Relaxed structures: Ia-3 La2O3(110) on I4mm BaSrTi2O6(100) [perovskite (110)]

1 cell of La2O3(110) on 2 of BaSrTi2O6(100), with [1-1-1] along [011]; the film is strained by −1.1% and −1.6% in the plane and +1.5% along its normal. The learned potential PET-MAD placed the film on the substrate, for up to three pairs of terminations. DFT then relaxed up to 6 Å on each side of the interface, with the rest of the substrate held and the rest of the film rigid, and the same atoms of each slab alone.

The strained slab of Ia-3 La2O3(110) alone (40 La and 60 O atoms), relaxed in r2SCAN+rVV10:
100
Lattice="5.5771 7.928 0 -5.5771 7.928 0 0 0 32" pbc="T T F"
O 4.426 9.379 6.692
O -0.921 13.536 6.745
La -2.404 11.747 6.762
O -1.676 5.393 6.93
La -2.448 7.493 6.995
La 3.125 7.501 6.957
O -3.369 9.642 7.027
O 1.567 9.24 7.244
La 3.067 11.161 7.16
O 1.784 5.432 7.333
La 0.34 1.373 8.517
O -3.886 7.228 8.73
O -0.987 7.684 8.714
La -0.037 5.481 8.828
O -1.389 11.395 8.769
La -0.002 13.441 8.896
O -0.987 3.307 8.997
O 4.208 7.583 9.022
O 1.642 11.714 9.022
La 0.308 9.677 9.143
O 1.62 5.454 10.635
La -2.537 7.707 10.708
O -4.114 9.622 10.705
O 1.926 9.321 10.872
La 3.082 11.436 10.939
La -2.526 11.461 10.935
O -1.379 5.644 10.991
O -0.918 13.281 11.148
La 3.09 7.269 11.166
O -1.105 9.501 11.238
La 0.272 5.297 12.72
O -3.617 7.395 12.825
O 1.519 11.652 12.809
O -1.078 3.23 12.879
La 0.605 1.538 12.961
O 4.499 7.784 13.046
La 0.574 9.466 12.963
O 1.954 3.63 13.099
O 1.522 7.289 13.114
La 0.28 13.644 13.203
O -1.086 9.427 14.694
La -2.486 3.731 14.757
O -0.919 5.663 14.784
O -1.369 13.3 14.915
La -2.511 7.489 14.995
La 3.066 7.492 14.995
O 1.92 9.614 15.074
O -4.102 9.317 15.209
La -2.535 11.248 15.235
O 1.639 13.486 15.295
La 0.274 9.265 16.788
O -1.406 3.422 16.894
O 1.635 7.201 16.943
O 4.611 7.69 16.877
La -0.046 5.516 17.031
La -0.02 13.441 17.027
O 1.631 3.822 17.113
O -1.403 7.591 17.168
O -0.966 11.257 17.18
La 0.282 1.755 17.27
La 3.051 7.701 18.82
O 1.471 9.624 18.85
O 1.639 13.382 18.763
O -3.657 9.332 18.985
La -2.511 11.449 19.063
La 3.068 11.454 19.064
O -1.374 13.573 19.142
O -0.915 5.358 19.273
La -2.497 7.279 19.303
O -1.085 1.599 19.361
O 1.5 3.723 20.922
O 1.935 7.37 20.934
La 0.295 13.23 20.851
O -1.073 11.146 20.985
La 0.565 1.522 21.077
O -1.062 7.78 21.147
La 0.602 9.475 21.073
O -4.043 7.29 21.237
O 1.992 11.559 21.245
La 0.264 5.718 21.285
O 4.498 9.367 22.845
La -2.512 11.614 22.856
O -0.947 13.556 22.865
O -1.312 5.405 23.102
La 3.044 7.474 23.119
La -2.496 7.547 23.18
O -3.708 9.613 23.177
O 1.451 9.337 23.333
La 3.062 11.271 23.422
O 1.62 5.53 23.475
O -4.105 7.129 24.746
La 0.195 1.234 24.832
O -1.332 11.236 24.851
La -0.014 5.499 25.031
O -0.76 7.676 24.962
La -0.076 13.429 25.019
O 1.542 11.689 25.084
O -0.686 3.381 25.152
O 4.147 7.515 25.177
La 0.257 9.744 25.262

The interface (14 Ba, 40 La, 144 O, 14 Sr and 28 Ti atoms), relaxed in r2SCAN+rVV10:
240
Lattice="5.5771 7.928 0 -5.5771 7.928 0 0 0 53.76" pbc="T T F"
O 1.207 2.054 7.155
O -1.24 5.779 7.154
O 1.207 9.982 7.155
O -1.24 13.707 7.154
Ba -0.003 7.88 8.077
Ba -0.003 15.808 8.077
O -2.807 7.865 8.2
O 2.77 7.865 8.2
Sr -0.029 3.917 8.326
Ti -2.537 5.895 8.323
Ti 3.04 5.895 8.323
Ti -3.065 9.891 8.316
Ti 2.512 9.891 8.316
O -2.773 11.822 8.314
Sr -0.03 11.845 8.326
O 2.804 11.822 8.314
O -1.236 1.905 9.53
O 1.213 5.858 9.509
O -1.236 9.833 9.53
O 1.213 13.786 9.509
O -1.515 5.955 9.81
O 4.062 5.955 9.81
O -4.08 9.794 9.805
O 1.497 9.794 9.805
Ti -0.062 1.982 11.04
O -0.011 3.871 11.036
Ti 0.052 5.98 11.037
O 0.016 7.843 11.048
Ti -0.062 9.91 11.04
O -0.011 11.799 11.036
Ti 0.052 13.908 11.037
O 0.016 15.771 11.048
Sr -2.781 7.917 11.072
Sr 2.796 7.917 11.072
Ba -2.803 11.859 11.081
Ba 2.774 11.859 11.081
O -1.391 5.872 12.45
O 1.391 5.872 12.45
O -4.179 9.836 12.443
O -1.398 9.836 12.443
O 1.398 9.836 12.443
O 4.179 9.836 12.443
O -1.391 13.8 12.45
O 1.391 13.8 12.45
Sr 0 3.954 13.841
Ti -2.788 5.948 13.841
Ti 2.788 5.948 13.841
O -2.788 7.844 13.841
O 2.788 7.844 13.841
Ba 0 7.895 13.841
Ti -2.788 9.912 13.841
Ti 2.788 9.912 13.841
O -2.788 11.808 13.841
O 2.788 11.808 13.841
Sr 0 11.882 13.841
Ba 0 15.823 13.841
O -1.391 5.872 15.231
O 1.391 5.872 15.231
O -4.179 9.836 15.239
O -1.398 9.836 15.239
O 1.398 9.836 15.239
O 4.179 9.836 15.239
O -1.391 13.8 15.231
O 1.391 13.8 15.231
Ti 0 1.984 16.629
O 0 3.88 16.629
Ti 0 5.948 16.629
O 0 7.844 16.629
Sr -2.788 7.918 16.629
Sr 2.788 7.918 16.629
Ti 0 9.912 16.629
O 0 11.808 16.629
Ba -2.788 11.859 16.629
Ba 2.788 11.859 16.629
Ti 0 13.876 16.629
O 0 15.772 16.629
O -1.391 5.872 18.027
O 1.391 5.872 18.027
O -4.179 9.836 18.02
O -1.398 9.836 18.02
O 1.398 9.836 18.02
O 4.179 9.836 18.02
O -1.391 13.8 18.027
O 1.391 13.8 18.027
Sr 0 3.954 19.418
Ti -2.788 5.948 19.418
Ti 2.788 5.948 19.418
O -2.788 7.844 19.418
O 2.788 7.844 19.418
Ba 0 7.895 19.418
Ti -2.788 9.912 19.418
Ti 2.788 9.912 19.418
O -2.788 11.808 19.418
O 2.788 11.808 19.418
Sr 0 11.882 19.418
Ba 0 15.823 19.418
O 1.38 5.87 20.716
O 1.356 13.769 20.738
O 4.204 9.844 20.754
O -1.361 9.861 20.788
O -1.438 5.896 20.884
O -4.121 9.803 20.889
O 1.44 9.812 20.905
O -1.411 13.81 20.875
Ba -2.755 3.926 22.143
O 0.017 3.858 22.123
Sr 2.779 7.904 22.113
Ba -2.782 11.866 22.134
Ti 0.065 2.037 22.248
O -0.044 7.847 22.187
Sr -2.786 7.94 22.157
Ti 0.046 9.895 22.231
Ti -0.044 13.942 22.217
O 0.014 15.765 22.196
Ti -0.08 5.999 22.29
O 0.029 11.767 22.266
O 1.566 5.974 23.297
O -4.003 5.951 23.362
O 4.074 9.746 23.4
O -1.486 9.808 23.493
O 1.233 1.902 23.811
O -1.183 5.837 23.809
O -1.164 13.798 23.791
O 1.202 9.806 23.854
Ti -2.943 5.943 24.782
Ti 2.567 5.947 24.753
Ti 2.945 9.877 24.766
Ti -2.644 9.985 24.835
O 2.801 7.809 24.928
O 2.796 11.767 24.926
O -2.72 11.883 24.86
O -2.763 7.812 25.004
Sr 0.01 11.842 24.978
Ba -5.553 7.896 25.409
Ba -0.098 7.938 25.93
O 1.339 13.653 26.048
O 1.367 5.83 26.106
Sr -0.145 3.898 26.167
O 3.996 9.778 26.264
O -1.615 10.013 26.321
O 1.442 3.696 28.103
O -4.64 8.024 28.082
O -1.555 4.235 28.165
La 2.625 10.132 28.206
La -3.313 5.908 28.285
O 1.46 8.055 28.304
La 2.319 5.873 28.35
O -1.612 7.543 28.366
La -2.898 9.607 28.461
O 1.053 11.696 28.521
O 4.03 5.966 29.918
La -0.129 3.719 30
O 3.85 9.754 30.096
La -0.152 7.907 30.183
La 5.46 7.908 30.231
O -1.282 10.003 30.192
O 1.06 5.781 30.29
O -4.141 6.089 30.516
La -0.118 12.055 30.515
O 1.312 1.881 30.554
La 2.67 6.146 32.081
O -1.653 7.694 32.134
O -1.211 4.047 32.159
O 1.316 8.19 32.199
La -2.614 9.868 32.297
La 2.986 9.889 32.333
O 4.337 7.793 32.442
O 1.311 11.565 32.397
La -2.903 5.716 32.539
O -1.691 12.067 32.464
O 1.305 2.007 34.03
O 1.472 5.77 34.12
La -0.095 7.702 34.093
La -0.12 3.944 34.332
La -0.12 11.869 34.332
O 1.022 13.99 34.251
O -1.266 9.748 34.411
O 3.866 10.044 34.546
O -1.547 5.875 34.632
La 5.433 8.113 34.572
La -2.912 10.096 36.125
O 0.985 8.011 36.23
O 1.425 11.672 36.214
O -1.551 12.16 36.279
La -3.206 5.92 36.364
La 2.345 5.918 36.368
O 4.022 7.611 36.449
O 0.988 3.842 36.505
O -4.152 8.105 36.517
La 2.673 9.679 36.607
O -1.547 5.979 38.1
O -1.715 9.738 38.187
La -0.135 11.661 38.157
O -1.266 2.102 38.322
La -0.118 7.907 38.4
La 5.457 7.912 38.4
O 1.017 13.716 38.478
La -0.106 4.155 38.64
O 1.476 6.075 38.609
O 1.306 9.835 38.697
La -2.914 6.136 40.19
O 3.91 7.709 40.279
O -4.264 8.204 40.349
O -1.226 11.967 40.295
La -2.581 9.895 40.431
La 2.965 9.895 40.433
O 1.313 3.65 40.516
O -1.664 4.144 40.584
O -1.231 7.804 40.569
La 2.671 5.717 40.673
O 1.292 9.916 42.144
O 1.467 13.7 42.227
La -0.096 15.628 42.22
La -0.098 3.932 42.441
O 1.024 6.064 42.395
La -0.126 11.882 42.446
O -1.249 1.816 42.51
O 4.016 5.872 42.749
La -0.139 8.114 42.659
O -1.712 10.043 42.684
La 2.706 10.086 44.231
O -4.539 8.016 44.337
O 1.405 3.729 44.371
O -1.538 4.207 44.352
La -3.167 5.94 44.459
La 2.38 5.895 44.552
O 1.01 11.816 44.599
O -1.486 7.651 44.656
O 1.401 8.104 44.671
La -2.828 9.747 44.858
O 3.932 9.652 46.132
O -1.409 13.775 46.054
La -0.126 3.656 46.202
La -0.049 7.904 46.396
La 5.522 7.931 46.384
O -0.956 10.047 46.395
O 0.719 5.811 46.461
O -4.087 6.031 46.597
La 0.017 12.168 46.623
O 1.253 1.882 46.655

The strained slab of Ia-3 La2O3(110) alone (40 La and 60 O atoms), relaxed in r2SCAN+rVV10:
100
Lattice="5.5771 7.928 0 -5.5771 7.928 0 0 0 32" pbc="T T F"
La 2.647 10.175 6.726
O 1.701 3.799 6.835
O -4.598 7.939 6.786
O -1.665 4.187 6.891
La -3.277 5.925 6.928
La 2.374 5.927 6.971
O 1.632 8.099 7.043
O 1.072 11.664 7.112
O -1.736 7.547 7.242
La -2.975 9.587 7.153
La -0.115 3.758 8.545
O 4.02 5.956 8.53
O 3.846 9.762 8.64
La 5.441 7.899 8.848
La -0.099 7.962 8.803
O -1.295 10.03 8.812
O 1.081 5.822 8.881
O -4.126 6.056 9.102
O -4.259 9.788 9.13
La -0.115 12.048 9.129
O -1.177 4.056 10.744
La 2.665 6.15 10.694
O -1.641 7.712 10.764
O 1.343 8.205 10.84
La -2.602 9.872 10.914
La 3.015 9.903 10.911
O 4.342 7.795 11.05
O 1.327 11.568 11
La -2.88 5.719 11.139
O -1.678 12.073 11.073
O 1.313 2.011 12.638
O 1.48 5.774 12.727
La -0.087 7.707 12.701
La -0.112 3.949 12.939
La -0.112 11.873 12.939
O 1.03 13.994 12.859
O -1.258 9.752 13.018
O -1.539 5.88 13.239
La 5.441 8.117 13.179
O 3.873 10.048 13.153
La -2.904 10.1 14.732
O 0.993 8.015 14.837
O 1.433 11.676 14.821
O -1.543 12.164 14.887
La -3.199 5.925 14.971
La 2.353 5.922 14.975
O 0.996 3.847 15.112
O 4.029 7.615 15.056
O -4.144 8.109 15.124
La 2.681 9.683 15.214
O -1.539 5.984 16.707
O -1.707 9.742 16.794
La -0.127 11.665 16.764
O -1.258 2.106 16.929
La -0.11 7.911 17.008
La 5.465 7.916 17.007
O 1.025 13.72 17.086
La -0.098 4.159 17.247
O 1.484 6.079 17.216
O 1.314 9.839 17.305
La -2.906 6.14 18.797
O 3.918 7.713 18.887
O -1.218 11.971 18.903
O -4.256 8.208 18.956
La -2.573 9.899 19.038
La 2.973 9.899 19.04
O 1.321 3.654 19.124
O -1.657 4.148 19.191
O -1.224 7.808 19.176
La 2.679 5.721 19.28
O 1.3 9.92 20.751
O 1.475 13.705 20.834
La -0.088 15.633 20.827
La -0.091 3.936 21.048
O 1.031 6.068 21.002
O -1.241 1.821 21.117
La -0.118 11.886 21.053
La -0.132 8.119 21.266
O -1.705 10.047 21.292
O 4.024 5.876 21.356
La 2.714 10.09 22.839
O -4.531 8.02 22.944
O 1.413 3.734 22.978
O -1.53 4.211 22.959
La -3.159 5.944 23.067
La 2.388 5.9 23.159
O 1.018 11.821 23.207
O -1.478 7.656 23.263
O 1.409 8.108 23.278
La -2.821 9.751 23.465
O 3.94 9.656 24.74
O -1.402 13.78 24.662
La -0.118 3.66 24.809
La -0.041 7.909 25.003
La 5.529 7.935 24.991
O -0.948 10.052 25.002
O 0.727 5.815 25.068
O -4.079 6.035 25.205
La 0.025 12.172 25.23
O 1.26 1.887 25.263
